Relaxed structures: I4/mcm FeSn2(110) on Pm-3m LaZn(111)

1 cell of FeSn2(110) on 2 of LaZn(111), with [001] along [10-1]; the film is strained by −0.2% and −1.3% in the plane and +0.8% along its normal. The learned potential PET-MAD placed the film on the substrate, for up to three pairs of terminations. DFT then relaxed up to 6 Å on each side of the interface, with the rest of the substrate held and the rest of the film rigid, and the same atoms of each slab alone.

The interface (12 Fe, 12 La, 24 Sn and 12 Zn atoms), relaxed in r2SCAN+rVV10:
60
Lattice="5.2841 0 0 0 9.1523 0 0 0 38.4" pbc="T T F"
La 2.635 4.564 6.621
La 5.277 9.14 6.621
Zn 5.278 3.041 7.514
Zn 2.636 7.617 7.514
La 2.64 1.522 8.63
La 5.282 6.099 8.63
Zn 5.281 -0.001 9.655
Zn 2.639 4.576 9.655
La 5.277 3.049 10.758
La 2.635 7.625 10.758
Zn 2.642 1.525 11.807
Zn 0 6.101 11.807
La 0 0 12.886
La 2.642 4.576 12.886
Zn 5.281 3.066 14.035
Zn 2.644 7.642 14.034
La 2.638 1.539 14.91
La 0.002 6.116 14.91
Zn 2.643 4.567 16.101
Zn 5.279 9.144 16.102
La 0 3.079 17.402
La 2.637 7.654 17.402
Zn 2.641 1.634 18.147
Zn 5.278 6.211 18.148
Sn 5.279 0.033 19.096
Sn 2.639 4.609 19.096
Fe 1.312 2.243 20.249
Fe 3.966 2.243 20.25
Fe 1.323 6.819 20.249
Fe 3.953 6.819 20.25
Sn 5.28 4.513 20.852
Sn 2.638 9.089 20.852
Sn 5.28 1.413 22.512
Sn 2.638 3.077 22.504
Sn 2.638 5.989 22.512
Sn 5.28 7.653 22.504
Sn 5.28 4.537 23.954
Sn 2.638 9.113 23.954
Fe 1.317 2.248 24.82
Fe 3.959 2.248 24.82
Fe 1.317 6.825 24.82
Fe 3.959 6.825 24.82
Sn 2.638 4.537 25.651
Sn 5.28 9.113 25.651
Sn 2.638 1.435 27.157
Sn 5.28 3.062 27.157
Sn 5.28 6.011 27.157
Sn 2.638 7.638 27.157
Sn 2.638 4.537 28.663
Sn 5.28 9.113 28.663
Fe 1.317 2.248 29.494
Fe 3.959 2.248 29.494
Fe 1.317 6.825 29.494
Fe 3.959 6.825 29.494
Sn 5.28 4.537 30.324
Sn 2.638 9.113 30.324
Sn 5.28 1.435 31.831
Sn 2.638 3.062 31.831
Sn 2.638 6.011 31.831
Sn 5.28 7.638 31.831

The strained slab of I4/mcm FeSn2(110) alone (12 Fe and 24 Sn atoms), relaxed in r2SCAN+rVV10:
36
Lattice="5.2841 0 0 0 9.1523 0 0 0 25.6" pbc="T T F"
Sn 2.635 4.549 6.488
Sn 5.277 9.125 6.488
Fe 1.316 2.26 7.497
Fe 3.953 2.26 7.497
Fe 1.311 6.836 7.497
Fe 3.958 6.837 7.497
Sn 5.277 4.548 7.921
Sn 2.635 9.124 7.921
Sn 5.277 1.431 9.738
Sn 2.635 3.091 9.739
Sn 2.635 6.007 9.738
Sn 5.277 7.667 9.739
Sn 5.277 4.549 11.119
Sn 2.635 9.125 11.119
Fe 1.314 2.26 12.047
Fe 3.956 2.26 12.047
Fe 1.314 6.837 12.047
Fe 3.956 6.837 12.047
Sn 2.635 4.549 12.877
Sn 5.277 9.125 12.877
Sn 2.635 1.447 14.384
Sn 5.277 3.074 14.384
Sn 5.277 6.024 14.384
Sn 2.635 7.65 14.384
Sn 2.635 4.549 15.89
Sn 5.277 9.125 15.89
Fe 1.314 2.26 16.721
Fe 3.956 2.26 16.721
Fe 1.314 6.837 16.721
Fe 3.956 6.837 16.721
Sn 5.277 4.549 17.551
Sn 2.635 9.125 17.551
Sn 5.277 1.447 19.057
Sn 2.635 3.074 19.057
Sn 2.635 6.024 19.057
Sn 5.277 7.65 19.057

The interface (12 Fe, 12 La, 24 Sn and 12 Zn atoms), relaxed in r2SCAN+rVV10:
60
Lattice="5.2841 0 0 0 9.1523 0 0 0 38.4" pbc="T T F"
Zn 5.278 3.044 6.733
Zn 2.636 7.62 6.733
La 2.636 1.517 7.286
La 5.278 6.093 7.286
Zn 2.635 4.568 8.329
Zn 5.277 9.145 8.329
La 5.278 3.049 9.635
La 2.636 7.625 9.635
Zn 2.642 1.527 10.549
Zn 0 6.103 10.549
La 0 0 11.669
La 2.642 4.576 11.669
Zn 0 3.051 12.748
Zn 2.642 7.627 12.748
La 2.644 1.501 13.975
La 0.001 6.08 13.974
Zn 2.644 4.553 14.69
Zn 0.002 9.128 14.691
La 0.002 2.993 16.007
La 2.646 7.553 16.015
Zn 2.644 1.617 17.552
Zn 0.003 6.195 17.564
La 0.004 0.066 17.837
La 2.646 4.637 17.837
Sn 0.005 4.024 19.334
Sn 2.646 8.602 19.333
Fe 1.354 1.883 20.163
Fe 3.939 1.883 20.163
Fe 1.298 6.459 20.162
Fe 3.995 6.459 20.162
Sn 2.647 4.18 21.028
Sn 0.005 8.756 21.028
Sn 2.647 1.067 22.504
Sn 0.005 2.694 22.519
Sn 0.005 5.643 22.503
Sn 2.647 7.27 22.518
Sn 2.647 4.163 24.012
Sn 0.005 8.739 24.012
Fe 1.327 1.876 24.831
Fe 3.969 1.876 24.831
Fe 1.327 6.452 24.831
Fe 3.969 6.452 24.831
Sn 0.006 4.164 25.661
Sn 2.648 8.74 25.661
Sn 0.006 1.063 27.168
Sn 2.648 2.689 27.168
Sn 2.648 5.639 27.168
Sn 0.006 7.265 27.168
Sn 0.006 4.164 28.674
Sn 2.648 8.74 28.674
Fe 1.327 1.876 29.504
Fe 3.969 1.876 29.504
Fe 1.327 6.452 29.504
Fe 3.969 6.452 29.504
Sn 2.648 4.164 30.335
Sn 0.006 8.74 30.335
Sn 2.648 1.063 31.841
Sn 0.006 2.689 31.841
Sn 0.006 5.639 31.841
Sn 2.648 7.265 31.841

The interface (12 Fe, 12 La, 24 Sn and 12 Zn atoms), relaxed in r2SCAN+rVV10:
60
Lattice="5.2841 0 0 0 9.1523 0 0 0 40.32" pbc="T T F"
Zn 5.278 3.044 7.376
Zn 2.636 7.62 7.376
La 2.636 1.517 7.929
La 5.278 6.093 7.929
Zn 2.635 4.568 8.971
Zn 5.277 9.145 8.971
La 5.278 3.049 10.278
La 2.636 7.625 10.278
Zn 2.642 1.527 11.192
Zn 0 6.103 11.192
La 0 0 12.312
La 2.642 4.576 12.312
Zn 0 3.051 13.39
Zn 2.642 7.627 13.39
La 2.641 1.525 14.42
La 0.001 6.093 14.419
Zn 2.644 4.564 15.511
Zn 5.282 9.144 15.506
La 0.002 3.031 16.53
La 2.64 7.628 16.509
Zn 5.282 6.087 17.535
Zn 2.644 1.511 17.553
La 2.64 4.617 18.813
La 0.002 9.116 18.819
Sn 0.002 3.111 20.531
Sn 2.645 1.579 20.567
Sn 0.002 6.14 20.592
Sn 2.645 7.696 20.559
Sn 0.005 0.1 22.098
Sn 2.647 4.673 22.098
Fe 1.327 2.388 22.987
Fe 3.967 2.388 22.987
Fe 1.325 6.965 22.991
Fe 3.968 6.965 22.991
Sn 2.647 0.1 23.771
Sn 0.004 4.673 23.771
Sn 0.005 1.565 25.282
Sn 2.647 3.204 25.285
Sn 2.647 6.14 25.282
Sn 0.005 7.78 25.284
Sn 2.647 0.095 26.779
Sn 0.005 4.672 26.779
Fe 1.326 2.384 27.609
Fe 3.968 2.384 27.609
Fe 1.326 6.96 27.609
Fe 3.968 6.96 27.609
Sn 0.005 0.095 28.44
Sn 2.647 4.672 28.44
Sn 2.647 1.57 29.946
Sn 0.005 3.197 29.946
Sn 0.005 6.147 29.946
Sn 2.647 7.773 29.946
Sn 0.005 0.095 31.452
Sn 2.647 4.672 31.452
Fe 1.326 2.384 32.283
Fe 3.968 2.384 32.283
Fe 1.326 6.96 32.283
Fe 3.968 6.96 32.283
Sn 2.647 0.095 33.113
Sn 0.005 4.672 33.113

The strained slab of I4/mcm FeSn2(110) alone (12 Fe and 24 Sn atoms), relaxed in r2SCAN+rVV10:
36
Lattice="5.2841 0 0 0 9.1523 0 0 0 25.6" pbc="T T F"
Sn 2.647 1.555 6.498
Sn 0.005 3.073 6.498
Sn 0.005 6.132 6.499
Sn 2.647 7.648 6.499
Sn 0.006 0.027 8.034
Sn 2.647 4.601 8.034
Fe 1.326 2.314 8.925
Fe 3.969 2.314 8.925
Fe 1.327 6.89 8.923
Fe 3.968 6.89 8.923
Sn 2.648 0.026 9.696
Sn 0.005 4.603 9.696
Sn 0.006 1.493 11.235
Sn 2.648 3.136 11.235
Sn 2.648 6.068 11.232
Sn 0.006 7.713 11.232
Sn 2.648 0.027 12.723
Sn 0.006 4.603 12.723
Fe 1.327 2.315 13.553
Fe 3.97 2.315 13.553
Fe 1.327 6.891 13.553
Fe 3.97 6.891 13.553
Sn 0.006 0.027 14.384
Sn 2.648 4.603 14.384
Sn 2.648 1.502 15.89
Sn 0.006 3.128 15.89
Sn 0.006 6.078 15.89
Sn 2.648 7.704 15.89
Sn 0.006 0.027 17.396
Sn 2.648 4.603 17.396
Fe 1.327 2.315 18.227
Fe 3.97 2.315 18.227
Fe 1.327 6.891 18.227
Fe 3.97 6.891 18.227
Sn 2.648 0.027 19.057
Sn 0.006 4.603 19.057
